Relaxed surfaces of Zn2NiB2F14 (R-3)

Miller indices refer to the conventional cell with roughly a = 4.8 Å, c = 64.9 Å. A slab's termination, or an adsorbate's site, needn't be the most stable one. Unless it was free, the lattice is the bulk crystal's, which may come from another functional.

A (0001) slab (4 B, 28 F, 2 Ni and 4 Zn atoms), relaxed in r2SCAN+rVV10 with the first 20 atoms held:
38
Lattice="4.757 0 0 -2.3785 4.1197 0 0 0 35.254" pbc="T T F"
B 2.378 1.373 11.748
F 2.378 1.373 13.08
F 0 0 13.425
B 0 0 14.758
F 0.548 1.208 15.293
F -1.606 3.041 15.293
F 1.058 3.99 15.293
Zn 0 2.746 16.478
F 1.681 0.108 17.625
F 3.823 1.402 17.625
F 1.632 2.61 17.625
Ni 2.378 1.373 18.662
F 3.129 0.132 19.693
F 0.929 1.344 19.693
F 3.078 2.643 19.693
Zn 0 0 20.845
F -0.7 1.476 21.996
F 1.45 2.776 21.996
F -0.75 3.987 21.996
Ni 0 2.746 23.027
F 0 0 6.996
B 0 0 8.321
F 0.577 1.195 8.867
F -1.632 3.023 8.867
F 1.056 4.022 8.867
Zn 0 2.746 10.031
F 1.823 0.171 11.208
F 3.697 1.493 11.208
F 1.615 2.456 11.208
F 0.749 1.511 24.064
F -1.445 2.716 24.064
F 0.696 4.013 24.064
Zn 2.378 1.373 25.216
F 1.324 0.114 26.394
F 3.997 1.09 26.394
F 1.815 2.916 26.394
B 0 0 26.936
F 0 0 28.261

A (0001) slab (8 B, 56 F, 4 Ni and 8 Zn atoms), relaxed in r2SCAN+rVV10 with the first 41 atoms held:
76
Lattice="4.757 0 0 -2.3785 4.1197 0 0 0 56.873" pbc="T T F"
F 1.681 0.108 17.625
F 3.823 1.402 17.625
F 1.632 2.61 17.625
Ni 2.378 1.373 18.662
F 3.129 0.132 19.693
F 0.929 1.344 19.693
F 3.078 2.643 19.693
Zn 0 0 20.845
F -0.7 1.476 21.996
F 1.45 2.776 21.996
F -0.75 3.987 21.996
Ni 0 2.746 23.027
F 0.747 1.51 24.064
F -1.444 2.718 24.064
F 0.697 4.012 24.064
Zn 2.378 1.373 25.211
F 1.32 0.129 26.396
F 3.985 1.079 26.396
F 1.83 2.912 26.396
B 0 0 26.932
F 0 0 28.264
F 0 2.746 28.609
B 0 2.746 29.941
F 0.76 1.662 30.481
F -1.319 2.63 30.481
F 0.559 3.947 30.481
Zn 2.378 1.373 31.654
F 1.319 0.116 32.827
F 3.997 1.084 32.827
F 1.82 2.919 32.827
B 0 0 33.367
F 0 0 34.699
F 0 2.746 35.044
B 0 2.746 36.376
F 0.772 1.668 36.912
F -1.32 2.617 36.912
F 0.548 3.954 36.912
Zn 2.378 1.373 38.097
F 1.444 0.029 39.244
F 4.01 1.237 39.244
F 1.681 2.855 39.244
F 0 0 6.996
B 0 0 8.321
F 0.577 1.195 8.867
F -1.632 3.023 8.867
F 1.056 4.022 8.867
Zn 0 2.746 10.031
F 1.823 0.171 11.208
F 3.697 1.493 11.208
F 1.615 2.456 11.208
B 2.378 1.373 11.748
F 2.378 1.373 13.08
F 0 0 13.425
B 0 0 14.758
F 0.548 1.208 15.293
F -1.606 3.041 15.293
F 1.058 3.99 15.293
Zn 0 2.746 16.478
Ni 0 0 40.281
F 0.7 1.27 41.312
F -1.628 2.879 41.312
F 0.929 4.09 41.312
Zn 0 2.746 42.463
F 1.679 0.103 43.615
F 3.828 1.402 43.615
F 1.628 2.614 43.615
Ni 2.378 1.373 44.646
F 3.128 0.137 45.683
F 0.934 1.342 45.683
F 3.074 2.64 45.683
Zn 0 0 46.834
F -0.563 1.543 48.013
F 1.324 2.86 48.013
F -0.76 3.836 48.013
B 0 2.746 48.555
F 0 2.746 49.88
